Relaxed structures: Im-3m Nb(110) on Fm-3m PtIn2(111)

7 cells of Nb(110) on 3 of PtIn2(111), with [1-10] along [10-1]; the film is strained by +1.8% and −3.1% in the plane and +1.6% along its normal. The learned potential PET-MAD placed the film on the substrate, for up to three pairs of terminations. DFT then relaxed up to 6 Å on each side of the interface, with the rest of the substrate held and the rest of the film rigid, and the same atoms of each slab alone.

The interface (In24Nb35Pt12), relaxed in r2SCAN+rVV10:
71
Lattice="4.5161 0 0 -2.2581 11.7332 0 0 0 38.4" pbc="T T F"
In 0.005 2.608 7.108
In 2.264 6.519 7.108
In 0.005 10.43 7.108
Pt 0.005 0 7.943
Pt 2.264 3.911 7.943
Pt 0.005 7.822 7.943
In 2.263 1.305 8.869
In 0.005 5.216 8.869
In 2.263 9.127 8.869
In 0.003 0.002 10.71
In 2.261 3.913 10.71
In 0.003 7.824 10.71
Pt 2.258 1.304 11.626
Pt 0 5.215 11.626
Pt 2.258 9.126 11.626
In 0 2.607 12.548
In 2.258 6.519 12.548
In 0 10.43 12.548
In 2.258 1.304 14.391
In 0 5.215 14.391
In 2.258 9.126 14.391
Pt -0.004 2.563 15.222
Pt 2.245 6.582 15.335
Pt -0.007 10.429 15.39
In 2.252 3.941 15.968
In 2.246 11.68 16.314
In -0.015 7.874 16.449
In -0.012 2.466 17.878
In 2.249 6.595 18.113
In -0.012 10.601 18.236
Pt 2.242 3.961 18.575
Pt -0.012 7.577 19.519
Pt -0.019 0.136 19.595
In -0.016 4.848 19.619
In 2.247 9.147 19.637
In 2.242 1.642 19.695
Nb -0.013 2.246 21.81
Nb 2.248 3.988 21.839
Nb 2.247 7.298 21.889
Nb -0.01 8.951 21.928
Nb 2.237 0.453 22.149
Nb 2.251 10.64 22.089
Nb -0.01 5.742 22.173
Nb 2.245 2.279 24.231
Nb -0.014 0.627 24.325
Nb -0.01 3.895 24.262
Nb 2.249 5.588 24.305
Nb 2.249 8.934 24.314
Nb -0.012 7.304 24.352
Nb -0.014 10.607 24.365
Nb 2.248 0.571 26.65
Nb -0.009 2.247 26.65
Nb 2.248 3.924 26.65
Nb -0.009 5.6 26.65
Nb 2.248 7.276 26.65
Nb -0.01 8.952 26.65
Nb 2.249 10.628 26.65
Nb -0.009 0.569 29.03
Nb 2.248 2.246 29.03
Nb -0.01 3.922 29.03
Nb 2.248 5.598 29.03
Nb -0.01 7.274 29.03
Nb 2.248 8.95 29.03
Nb -0.009 10.626 29.03
Nb 2.247 0.566 31.285
Nb -0.011 2.242 31.285
Nb 2.247 3.918 31.285
Nb -0.011 5.595 31.285
Nb 2.247 7.271 31.285
Nb -0.011 8.947 31.285
Nb 2.247 10.623 31.285

The strained slab of Im-3m Nb(110) alone (Nb35), relaxed in r2SCAN+rVV10:
35
Lattice="4.5161 0 0 -2.2581 11.7332 0 0 0 22.4" pbc="T T F"
Nb 2.237 0.593 6.567
Nb -0.021 2.269 6.567
Nb 2.237 3.945 6.567
Nb -0.021 5.621 6.567
Nb 2.237 7.298 6.567
Nb -0.021 8.974 6.567
Nb 2.237 10.65 6.567
Nb -0.02 0.596 8.821
Nb 2.238 2.272 8.821
Nb -0.02 3.948 8.821
Nb 2.238 5.624 8.821
Nb -0.02 7.3 8.821
Nb 2.238 8.976 8.821
Nb -0.02 10.652 8.821
Nb 2.238 0.596 11.198
Nb -0.02 2.272 11.198
Nb 2.238 3.948 11.198
Nb -0.02 5.625 11.198
Nb 2.238 7.301 11.198
Nb -0.02 8.977 11.198
Nb 2.238 10.653 11.198
Nb -0.02 0.594 13.578
Nb 2.238 2.271 13.578
Nb -0.02 3.947 13.578
Nb 2.238 5.623 13.578
Nb -0.02 7.299 13.578
Nb 2.238 8.975 13.578
Nb -0.02 10.651 13.578
Nb 2.237 0.591 15.833
Nb -0.021 2.267 15.833
Nb 2.237 3.943 15.833
Nb -0.021 5.62 15.833
Nb 2.237 7.296 15.833
Nb -0.021 8.972 15.833
Nb 2.237 10.648 15.833
